Relaxed structures: R-3m Ba3As2O8(01-12) on P42/mnm SnO2(100)

1 cell of Ba3As2O8(01-12) on 3 of SnO2(100), with [2-1-10] along [01-1]; the film is strained by +3.5% and −1.7% in the plane and −0.3% along its normal. The learned potential PET-MAD placed the film on the substrate, for up to three pairs of terminations. DFT then relaxed up to 6 Å on each side of the interface, with the rest of the substrate held and the rest of the film rigid, and the same atoms of each slab alone.

The interface (8 As, 12 Ba, 80 O and 24 Sn atoms), relaxed in r2SCAN+rVV10:
124
Lattice="3.2048 4.7519 0 -6.4097 4.7519 0 0 0 50.4" pbc="T T F"
O -0.001 1.725 6.542
O -3.206 6.477 6.542
O -0.001 6.477 6.542
Sn -1.603 2.321 7.577
Sn -4.808 7.073 7.577
Sn -1.603 7.073 7.577
O -3.205 3.425 8.436
O 0 3.425 8.436
O -3.205 8.177 8.436
O -4.809 5.725 9.094
O -1.604 5.725 9.094
O 1.601 5.725 9.094
Sn -0.001 0.005 9.978
Sn -3.206 4.757 9.978
Sn -0.001 4.757 9.978
O -4.809 3.822 10.886
O -1.604 3.822 10.886
O 1.601 3.822 10.886
O 0 1.451 11.438
O -3.205 6.203 11.438
O 0 6.203 11.438
Sn -1.602 2.376 12.35
Sn 1.602 2.376 12.35
Sn -1.602 7.128 12.35
O -3.205 3.299 13.274
O 0 3.3 13.274
O -3.205 8.052 13.274
O -4.807 5.676 13.803
O -1.602 5.676 13.803
O 1.602 5.676 13.803
Sn 0 0 14.726
Sn -3.205 4.752 14.726
Sn 0 4.752 14.726
O -4.807 3.828 15.65
O -1.602 3.828 15.65
O 1.602 3.828 15.65
O 0 1.452 16.179
O -3.205 6.204 16.179
O 0 6.204 16.179
Sn -1.602 2.376 17.102
Sn 1.602 2.376 17.102
Sn -1.602 7.128 17.102
O -3.205 3.299 18.026
O 0 3.3 18.026
O -3.205 8.052 18.026
O -4.807 5.676 18.555
O -1.602 5.676 18.555
O 1.602 5.676 18.555
Sn 0 0 19.478
Sn -3.205 4.752 19.478
Sn 0 4.752 19.478
O -4.809 3.84 20.403
O -1.603 3.788 20.352
O 1.604 3.817 20.376
O 0.001 1.428 20.925
O -3.154 6.189 20.978
O -0.053 6.175 20.97
Sn -1.631 2.333 21.804
Sn -4.779 7.111 21.812
Sn -1.606 7.221 21.93
O -0.006 3.287 22.642
O -3.152 3.427 22.679
O -3.263 8.14 22.787
O -4.828 5.824 23.382
O 1.563 5.758 23.378
O -1.517 5.871 23.489
Sn -0.003 4.53 24.143
Sn -3.192 4.818 24.212
Sn -0.02 0.076 24.357
O -4.804 3.813 24.959
O -1.612 3.881 25.129
O 1.508 4.207 25.409
O -3.285 5.918 26.001
O 0.324 1.229 26.162
Ba -0.714 6.874 26.45
As -4.629 5.725 27.046
O -4.835 4.246 27.863
Ba 1.898 4.713 28.19
O -0.772 5.013 28.259
O -4.385 6.865 28.253
O -2.233 2.559 28.361
As -1.413 3.767 29.203
O -0.196 3.06 30.124
Ba -1.197 7.183 30.136
O -2.533 4.523 30.245
O -3.512 8.937 30.664
Ba -4.702 6.212 30.888
O 0.665 5.786 31.252
As 1.921 4.864 31.895
O -4.122 3.906 32.552
O -2.504 6.402 32.587
Ba -1.418 3.774 32.72
O -0.33 1.149 32.864
O 1.284 3.647 32.897
As -1.555 7.443 33.555
O -0.288 6.612 34.301
Ba -4.572 6.114 34.583
O -2.553 8.105 34.761
O -0.426 3.118 35.178
Ba 1.595 5.103 35.36
O -2.688 4.616 35.655
As -1.42 3.777 36.389
O -4.258 7.571 37.046
O -5.846 5.316 37.081
Ba -1.555 7.439 37.215
O -2.057 2.56 37.391
O -0.466 4.814 37.358
As -4.896 6.356 38.049
O -3.657 5.469 38.77
O 0.527 2.304 39.247
Ba 1.685 5.029 39.152
O -0.608 6.724 39.703
Ba -1.764 4.012 39.788
O -2.818 8.315 40.209
As -1.559 7.439 40.933
O -1.301 1.936 41.553
Ba -4.915 6.273 41.62
O -3.765 3.785 41.761
O 0.601 4.221 41.775
O -2.2 6.157 41.845
As 1.495 5.416 42.657
O 2.983 4.845 43.163
Ba -1.637 4.061 43.331
O 0.46 6.023 43.844

The strained slab of R-3m Ba3As2O8(01-12) alone (8 As, 12 Ba and 32 O atoms), relaxed in r2SCAN+rVV10:
52
Lattice="3.2048 4.7519 0 -6.4097 4.7519 0 0 0 32" pbc="T T F"
O -3.472 5.206 7.136
Ba -1.351 7.19 7.636
O 0.445 1.657 7.811
As -4.486 5.828 8.328
O -0.796 5.086 9.13
O -2.43 2.705 9.208
O -3.578 7.016 9.201
O -4.898 4.56 9.431
Ba 1.921 4.964 9.37
As -1.436 3.802 10.039
O -0.177 2.926 10.764
Ba -1.228 7.217 11.18
O -2.387 4.514 11.268
O -3.515 8.927 11.728
Ba -4.674 6.201 11.819
O 0.675 5.767 12.201
As 1.91 4.878 12.922
O -4.133 3.92 13.579
O -2.515 6.416 13.614
Ba -1.429 3.788 13.748
O -0.34 1.163 13.891
O 1.273 3.661 13.924
As -1.565 7.456 14.582
O -0.299 6.625 15.328
Ba -4.582 6.128 15.61
O -2.564 8.119 15.789
O -0.437 3.132 16.205
Ba 1.584 5.116 16.388
O -2.699 4.629 16.682
As -1.431 3.791 17.416
O -5.856 5.329 18.108
O -4.269 7.584 18.073
Ba -1.565 7.453 18.242
O -2.068 2.574 18.418
O -0.477 4.828 18.385
As -4.907 6.369 19.076
O -3.667 5.483 19.797
Ba 1.674 5.042 20.179
O 0.516 2.317 20.274
O -0.619 6.737 20.73
Ba -1.774 4.026 20.816
O -2.829 8.329 21.236
As -1.569 7.452 21.96
O -1.312 1.949 22.581
Ba -4.926 6.286 22.648
O -3.776 3.798 22.788
O 0.591 4.235 22.802
O -2.21 6.17 22.873
As 1.484 5.43 23.684
O 2.973 4.858 24.19
Ba -1.647 4.074 24.358
O 0.45 6.036 24.871
